Relaxed structures: Im-3m Ra(100) on P63/mmc Mg(10-10)

3 cells of Ra(100) on 5 of Mg(10-10), with [001] along [0001]; the film is strained by +0.8% and +0.8% in the plane and +0.3% along its normal. The learned potential PET-MAD placed the film on the substrate, for up to three pairs of terminations. DFT then relaxed up to 6 Å on each side of the interface, with the rest of the substrate held and the rest of the film rigid, and the same atoms of each slab alone.

The interface (Mg50Ra15), relaxed in r2SCAN+rVV10:
65
Lattice="0 5.2365 0 -15.7088 0 0 0 0 38.4" pbc="T T F"
Mg -12.571 3.925 6.713
Mg -9.429 3.925 6.713
Mg -6.287 3.925 6.713
Mg -3.146 3.925 6.713
Mg -0.004 3.925 6.713
Mg -14.142 1.307 7.476
Mg -11 1.307 7.476
Mg -7.858 1.307 7.476
Mg -4.717 1.307 7.476
Mg -1.575 1.307 7.476
Mg -14.141 3.926 9.403
Mg -10.999 3.926 9.403
Mg -7.857 3.926 9.403
Mg -4.716 3.926 9.403
Mg -1.574 3.926 9.403
Mg -12.569 1.31 10.255
Mg -9.427 1.31 10.255
Mg -6.285 1.31 10.255
Mg -3.144 1.31 10.255
Mg -0.002 1.31 10.255
Mg -12.567 3.927 12.109
Mg -9.425 3.927 12.109
Mg -6.284 3.927 12.109
Mg -3.142 3.927 12.109
Mg 0 3.927 12.109
Mg -14.138 1.309 13.016
Mg -10.996 1.309 13.016
Mg -7.854 1.309 13.016
Mg -4.713 1.309 13.016
Mg -1.571 1.309 13.016
Mg -14.143 3.927 14.834
Mg -7.851 3.927 14.838
Mg -10.994 3.927 14.89
Mg -4.696 3.927 14.869
Mg -1.59 3.927 14.874
Mg -15.693 1.309 15.81
Mg -12.6 1.309 15.781
Mg -9.394 1.309 15.784
Mg -6.296 1.309 15.814
Mg -3.146 1.309 15.845
Mg -15.705 3.926 17.549
Mg -6.284 3.926 17.541
Mg -12.622 3.926 17.642
Mg -9.376 3.926 17.671
Mg -3.148 3.926 17.826
Mg -11 1.307 18.419
Mg -1.559 1.307 18.611
Mg -4.722 1.307 18.653
Mg -7.907 1.307 18.846
Mg -14.093 1.307 18.894
Ra -11.1 3.924 21.07
Ra -6.026 3.924 21.102
Ra -0.443 3.924 21.102
Ra -3.238 1.303 23.353
Ra -13.686 1.303 23.585
Ra -8.503 1.303 23.579
Ra -11.094 3.921 26.045
Ra -5.858 3.921 26.045
Ra -0.621 3.921 26.045
Ra -13.714 1.317 28.762
Ra -8.478 1.317 28.762
Ra -3.241 1.317 28.762
Ra -11.086 3.941 31.682
Ra -5.85 3.941 31.682
Ra -0.614 3.941 31.682

The strained slab of Im-3m Ra(100) alone (Ra15), relaxed in r2SCAN+rVV10:
15
Lattice="0 5.2365 0 -15.7088 0 0 0 0 25.6" pbc="T T F"
Ra -11.11 3.896 7.649
Ra -5.875 3.896 7.653
Ra -0.636 3.896 7.654
Ra -13.727 1.277 10.348
Ra -8.493 1.278 10.349
Ra -3.255 1.277 10.344
Ra -11.11 3.895 12.806
Ra -5.873 3.895 12.806
Ra -0.637 3.895 12.806
Ra -13.729 1.291 15.523
Ra -8.493 1.291 15.523
Ra -3.257 1.291 15.523
Ra -11.102 3.915 18.443
Ra -5.865 3.915 18.443
Ra -0.629 3.915 18.443
